Relaxed crystal structures

Sr2CrSbO6 (C2/m), relaxed in r2SCAN+U:
{"group": "C2/m", "cell": {"a": 9.649, "b": 5.565, "c": 5.608, "beta": 125.55}, "sites": [["Sr", "4i", 0.2503, 0, 0.7478], ["Cr", "2a", 0, 0, 0], ["Sb", "2d", 0, 0.5, 0.5], ["O", "4i", 0.2514, 0, 0.1993], ["O", "8j", 0.0274, 0.251, 0.2792]]}

ScCrTi2O6 (P1), relaxed in r2SCAN+U:
{"group": "P1", "cell": {"a": 5.149, "b": 5.186, "c": 5.471, "alpha": 117.39, "beta": 90.33, "gamma": 119.68}, "sites": [["Sc", "1a", 0, 0, 0], ["Cr", "1a", 0.7901, 0.576, 0.3823], ["Ti", "1a", 0.2819, 0.5655, 0.8618], ["Ti", "1a", 0.4857, 0.9787, 0.4737], ["O", "1a", 0.0759, 0.4773, 0.1748], ["O", "1a", 0.1882, 0.0656, 0.6556], ["O", "1a", 0.4116, 0.0896, 0.1696], ["O", "1a", 0.5892, 0.7593, 0.6629], ["O", "1a", 0.6751, 0.7546, 0.1714], ["O", "1a", 0.9031, 0.4725, 0.6678]]}

FeCrRh2O6 (R3), relaxed in r2SCAN+U:
{"group": "R3", "cell": {"a": 5.111, "c": 13.658}, "sites": [["Rh", "3a", 0, 0, 0.349], ["Rh", "3a", 0, 0, 0.6599], ["Cr", "3a", 0, 0, 0.1514], ["Fe", "3a", 0, 0, 0.8609], ["O", "9b", 0.3, -0.0027, 0.2514], ["O", "9b", 0.6908, 0.9956, 0.7549]]}

FeCrRh2O6 (R3), relaxed in r2SCAN+U:
{"group": "R3", "cell": {"a": 5.07, "c": 13.848}, "sites": [["Rh", "3a", 0, 0, 0.347], ["Rh", "3a", 0, 0, 0.8438], ["Cr", "3a", 0, 0, 0.1512], ["Fe", "3a", 0, 0, 0.645], ["O", "9b", 0.2981, 0.9924, 0.2479], ["O", "9b", 0.6854, 0.9868, 0.7497]]}

MnCrRh2O6 (P1), relaxed in r2SCAN+U:
{"group": "P1", "cell": {"a": 5.028, "b": 5.067, "c": 5.437, "alpha": 62.25, "beta": 89.53, "gamma": 61.03}, "sites": [["Mn", "1a", 0, 0, 0], ["Cr", "1a", 0.4951, 0.0081, 0.4916], ["Rh", "1a", 0.304, 0.3991, 0.9054], ["Rh", "1a", 0.8045, 0.3938, 0.4099], ["O", "1a", 0.1027, 0.1873, 0.2036], ["O", "1a", 0.2076, 0.192, 0.699], ["O", "1a", 0.4019, 0.4943, 0.2066], ["O", "1a", 0.5871, 0.5343, 0.6838], ["O", "1a", 0.7044, 0.9075, 0.1942], ["O", "1a", 0.8898, 0.9009, 0.7013]]}

CrRh2VO6 (R3), relaxed in r2SCAN+U:
{"group": "R3", "cell": {"a": 5.072, "c": 13.805}, "sites": [["Rh", "3a", 0, 0, 0.347], ["Rh", "3a", 0, 0, 0.8455], ["Cr", "3a", 0, 0, 0.1528], ["V", "3a", 0, 0, 0.6527], ["O", "9b", 0.2995, 0.9889, 0.2486], ["O", "9b", 0.6844, 0.9869, 0.7497]]}

AlCrV2O6 (R3), relaxed in r2SCAN+U:
{"group": "R3", "cell": {"a": 4.967, "c": 13.514}, "sites": [["V", "3a", 0, 0, 0.349], ["V", "3a", 0, 0, 0.8475], ["Cr", "3a", 0, 0, 0.1473], ["Al", "3a", 0, 0, 0.6444], ["O", "9b", 0.3, 0.9796, 0.246], ["O", "9b", 0.6961, 0.9881, 0.7422]]}

La2CrVO6 (C2/m), relaxed in r2SCAN+U:
{"group": "C2/m", "cell": {"a": 9.648, "b": 5.463, "c": 5.541, "beta": 125.05}, "sites": [["La", "4i", 0.2503, 0, 0.7557], ["Cr", "2a", 0, 0, 0], ["V", "2d", 0, 0.5, 0.5], ["O", "4i", 0.245, 0, 0.3231], ["O", "8j", 0.0423, 0.2497, 0.7917]]}

CrRh2VO6 (R3), relaxed in r2SCAN:
{"group": "R3", "cell": {"a": 5.061, "c": 13.799}, "sites": [["Rh", "3a", 0, 0, 0.347], ["Rh", "3a", 0, 0, 0.8456], ["Cr", "3a", 0, 0, 0.1529], ["V", "3a", 0, 0, 0.6533], ["O", "9b", 0.2994, 0.9865, 0.2488], ["O", "9b", 0.6829, 0.9854, 0.7496]]}

CrRh2VO6 (P21), relaxed in r2SCAN+U:
{"group": "P2_1", "cell": {"a": 5.293, "b": 7.27, "c": 5.141, "beta": 89.72}, "sites": [["Rh", "2a", 0.033, 0.108, 0.4984], ["Rh", "2a", 0.5363, 0.1059, -0.0007], ["Cr", "2a", 0.462, 0.8983, 0.4986], ["V", "2a", 0.9594, 0.8944, -0.0025], ["O", "2a", 0.1109, 0.8536, 0.3525], ["O", "2a", 0.6087, 0.851, 0.1497], ["O", "2a", 0.3977, 0.1574, 0.3633], ["O", "2a", 0.8987, 0.1575, 0.137], ["O", "2a", 0.2434, -0.0005, 0.8026], ["O", "2a", 0.7401, -0.001, 0.6922]]}

CrRh2VO6 (Pc), relaxed in r2SCAN+U:
{"group": "Pc", "cell": {"a": 5.46, "b": 5.068, "c": 7.445, "beta": 84.32}, "sites": [["Cr", "2a", 0.3056, 0.0001, 0.1528], ["V", "2a", 0.8058, 0.4994, 0.6545], ["Rh", "2a", 0.6945, -0.0005, 0.3478], ["Rh", "2a", 0.1922, 0.5005, 0.8465], ["O", "2a", 0.5027, 0.3052, 0.2436], ["O", "2a", 0.344, 0.857, 0.4051], ["O", "2a", 0.6474, 0.8388, 0.0996], ["O", "2a", 0.0071, 0.8086, 0.7444], ["O", "2a", 0.8427, 0.3539, 0.9088], ["O", "2a", 0.1512, 0.3356, 0.5995]]}
